Relaxed structures: P6/mmm MgB2(10-11) on I4/mcm CoSn2(110)

9 cells of MgB2(10-11) on 5 of CoSn2(110), with [10-1-2] along [1-10]; the film is strained by +1.4% and −1.9% in the plane and −0.2% along its normal. The learned potential PET-MAD placed the film on the substrate, for up to three pairs of terminations. DFT then relaxed up to 6 Å on each side of the interface, with the rest of the substrate held and the rest of the film rigid, and the same atoms of each slab alone.

The interface (B108Co30Mg54Sn60), relaxed in r2SCAN+rVV10:
252
Lattice="-7.5978 4.6258 0 -10.8397 -9.2516 0 0 0 38.4" pbc="T T F"
Sn -15.137 -3.467 6.761
Sn -9.93 -3.467 6.761
Sn -4.723 -3.467 6.761
Sn -7.113 1.159 6.761
Sn -1.906 1.159 6.761
Co -10.141 -8.098 7.706
Co -13.934 -5.782 7.705
Co -8.727 -5.782 7.705
Co -12.532 -3.472 7.706
Co -7.325 -3.472 7.706
Co -11.118 -1.156 7.705
Co -5.911 -1.156 7.705
Co -9.716 1.154 7.706
Co -4.509 1.154 7.706
Co -8.302 3.47 7.705
Sn -11.331 -5.782 8.023
Sn -13.722 -1.156 8.023
Sn -8.515 -1.156 8.023
Sn -3.308 -1.156 8.023
Sn -5.698 3.47 8.023
Sn -8.798 -7.326 9.763
Sn -13.87 -4.238 9.766
Sn -8.663 -4.238 9.766
Sn -11.189 -2.7 9.763
Sn -5.982 -2.7 9.763
Sn -11.053 0.388 9.766
Sn -5.846 0.388 9.766
Sn -0.639 0.388 9.766
Sn -8.372 1.925 9.763
Sn -3.165 1.925 9.763
Sn -11.331 -5.782 11.133
Sn -13.722 -1.156 11.133
Sn -8.515 -1.156 11.133
Sn -3.308 -1.156 11.133
Sn -5.699 3.47 11.133
Co -10.136 -8.095 11.942
Co -13.934 -5.782 11.942
Co -8.727 -5.782 11.942
Co -12.526 -3.469 11.942
Co -7.319 -3.469 11.942
Co -11.118 -1.156 11.942
Co -5.911 -1.156 11.942
Co -9.71 1.156 11.942
Co -4.503 1.156 11.942
Co -8.302 3.469 11.942
Sn -15.13 -3.469 12.683
Sn -9.923 -3.469 12.683
Sn -4.716 -3.469 12.683
Sn -7.106 1.156 12.683
Sn -1.899 1.156 12.683
Sn -7.383 -5.01 14.143
Sn -7.277 -1.909 14.138
Sn -4.572 -0.391 14.14
Sn -10.067 -6.526 14.176
Sn -17.794 -4.993 14.176
Sn -12.608 -5.026 14.174
Sn -12.463 -1.944 14.155
Sn -9.786 -0.38 14.155
Sn -9.627 2.714 14.152
Sn -4.458 2.688 14.179
Sn -12.72 -8.065 15.65
Sn -4.694 -3.483 15.603
Sn -9.964 -3.45 15.636
Sn -7.142 1.191 15.636
Sn -15.15 -3.496 15.651
Co -7.271 -3.432 16.296
Co -5.918 -1.214 16.294
Co -10.047 -7.979 16.394
Co -13.992 -5.917 16.392
Co -8.701 -5.626 16.369
Co -12.623 -3.576 16.414
Co -11.141 -1.188 16.384
Co -4.63 1.063 16.369
Co -9.695 1.193 16.385
Co -8.25 3.605 16.417
Sn -13.747 -1.141 17.09
Sn -3.331 -1.137 17.083
Sn -8.488 -1.171 17.166
Sn -11.343 -5.772 17.251
Sn -5.709 3.476 17.259
Sn -8.575 -3.888 18.53
Sn -6.118 0.151 18.53
Sn -11.299 -8.622 18.589
Sn -8.673 -7.021 18.564
Sn -14.002 -4.51 18.588
Sn -5.754 -2.836 18.589
Sn -11.482 -2.697 18.565
Sn -10.847 0.262 18.573
Sn -3.375 1.676 18.563
Sn -8.511 2.19 18.567
B -7.21 -3.777 20.708
B -5.589 -1.117 20.707
B -8.744 -6.354 20.802
B -13.288 -5.252 20.821
B -17.912 -4.291 20.82
B -11.735 -2.7 20.836
B -10.158 -0.159 20.812
B -4.003 1.429 20.8
B -8.625 2.408 20.838
Mg -11.24 -6.518 21.005
Mg -15.846 -5.529 21.003
Mg -3.505 -2.404 21.045
Mg -8.137 -1.389 20.992
Mg -12.708 -0.412 21.045
Mg -14.257 -2.927 21.11
Mg -1.982 0.126 21.111
Mg -9.719 -3.984 21.151
Mg -6.559 1.208 21.151
B -6.028 -2.673 21.3
B -13.689 -6.766 21.444
B -7.553 -5.292 21.387
B -16.749 -3.238 21.444
B -4.401 -0.115 21.386
B -12.129 -4.225 21.452
B -10.555 -1.662 21.457
B -9.004 0.885 21.456
B -7.451 3.461 21.454
B -5.082 -3.251 22.786
B -14.244 -1.199 22.839
B -3.514 -0.679 22.84
B -12.779 -7.348 22.861
B -11.225 -4.799 22.872
B -15.816 -3.785 22.86
B -9.65 -2.219 22.869
B -8.095 0.332 22.868
B -6.529 2.918 22.873
Mg -10.664 -8.662 23.233
Mg -9.093 -6.102 23.221
Mg -13.676 -5.057 23.233
Mg -7.528 -3.525 23.201
Mg -12.104 -2.491 23.237
Mg -5.96 -0.95 23.201
Mg -10.546 0.078 23.221
Mg -4.39 1.623 23.22
Mg -8.98 2.64 23.238
B -3.831 -2.253 23.543
B -12.99 -0.192 23.544
B -11.522 -6.363 23.584
B -16.112 -5.348 23.585
B -9.951 -3.801 23.586
B -14.551 -2.772 23.571
B -8.385 -1.238 23.582
B -2.257 0.319 23.572
B -6.825 1.331 23.586
B -12.073 -0.749 24.948
B -10.514 1.811 24.948
B -10.615 -6.928 24.963
B -15.196 -5.9 24.962
B -9.046 -4.36 24.96
B -13.636 -3.328 24.957
B -7.477 -1.792 24.957
B -1.344 -0.243 24.958
B -5.917 0.779 24.96
Mg -13.061 -7.196 25.334
Mg -6.914 -5.652 25.329
Mg -11.494 -4.629 25.338
Mg -16.078 -3.6 25.334
Mg -5.354 -3.083 25.318
Mg -9.927 -2.057 25.334
Mg -3.787 -0.517 25.329
Mg -8.365 0.509 25.334
Mg -6.801 3.082 25.338
B -10.923 -8.497 25.709
B -9.358 -5.927 25.709
B -13.939 -4.899 25.709
B -7.793 -3.357 25.709
B -12.374 -2.329 25.709
B -6.229 -0.787 25.709
B -10.81 0.241 25.709
B -4.664 1.782 25.709
B -9.245 2.81 25.709
B -8.429 -6.493 27.114
B -13.011 -5.465 27.114
B -17.592 -4.437 27.114
B -6.865 -3.923 27.114
B -11.446 -2.895 27.114
B -5.3 -1.353 27.114
B -9.881 -0.325 27.114
B -3.735 1.216 27.114
B -8.317 2.244 27.114
Mg -10.881 -6.761 27.44
Mg -15.462 -5.733 27.44
Mg -9.317 -4.191 27.44
Mg -13.898 -3.163 27.44
Mg -3.171 -2.649 27.44
Mg -7.752 -1.621 27.44
Mg -12.333 -0.593 27.44
Mg -1.606 -0.079 27.44
Mg -6.187 0.949 27.44
B -13.321 -7.037 27.805
B -7.176 -5.495 27.805
B -11.757 -4.467 27.805
B -16.338 -3.439 27.805
B -5.611 -2.925 27.805
B -10.192 -1.897 27.805
B -4.046 -0.355 27.805
B -8.628 0.673 27.805
B -7.063 3.243 27.805
B -12.397 -7.601 29.228
B -10.832 -5.031 29.228
B -15.414 -4.003 29.228
B -4.687 -3.489 29.228
B -9.268 -2.461 29.228
B -13.849 -1.433 29.228
B -3.122 -0.919 29.228
B -7.703 0.109 29.228
B -6.139 2.678 29.228
Mg -8.713 -6.32 29.477
Mg -13.294 -5.292 29.477
Mg -17.875 -4.264 29.477
Mg -7.148 -3.75 29.477
Mg -11.729 -2.722 29.477
Mg -5.583 -1.181 29.477
Mg -10.165 -0.153 29.477
Mg -4.019 1.389 29.477
Mg -8.6 2.417 29.477
B -11.207 -6.565 29.908
B -15.788 -5.537 29.908
B -9.643 -3.995 29.908
B -14.224 -2.967 29.908
B -3.497 -2.453 29.908
B -8.078 -1.425 29.908
B -12.659 -0.397 29.908
B -1.932 0.117 29.908
B -6.513 1.145 29.908
B -10.262 -7.136 31.454
B -14.844 -6.108 31.454
B -8.698 -4.566 31.454
B -13.279 -3.538 31.454
B -7.133 -1.996 31.454
B -11.714 -0.968 31.454
B -0.987 -0.454 31.454
B -5.568 0.574 31.454
B -10.15 1.602 31.454
Mg -12.727 -7.396 31.696
Mg -11.163 -4.826 31.696
Mg -15.744 -3.798 31.696
Mg -5.017 -3.284 31.696
Mg -9.598 -2.256 31.696
Mg -14.18 -1.229 31.696
Mg -3.452 -0.715 31.696
Mg -8.034 0.313 31.696
Mg -6.469 2.883 31.696
B -10.645 -8.663 31.819
B -9.08 -6.093 31.819
B -13.661 -5.065 31.819
B -7.516 -3.523 31.819
B -12.097 -2.495 31.819
B -5.951 -0.953 31.819
B -10.532 0.075 31.819
B -4.386 1.616 31.819
B -8.968 2.644 31.819
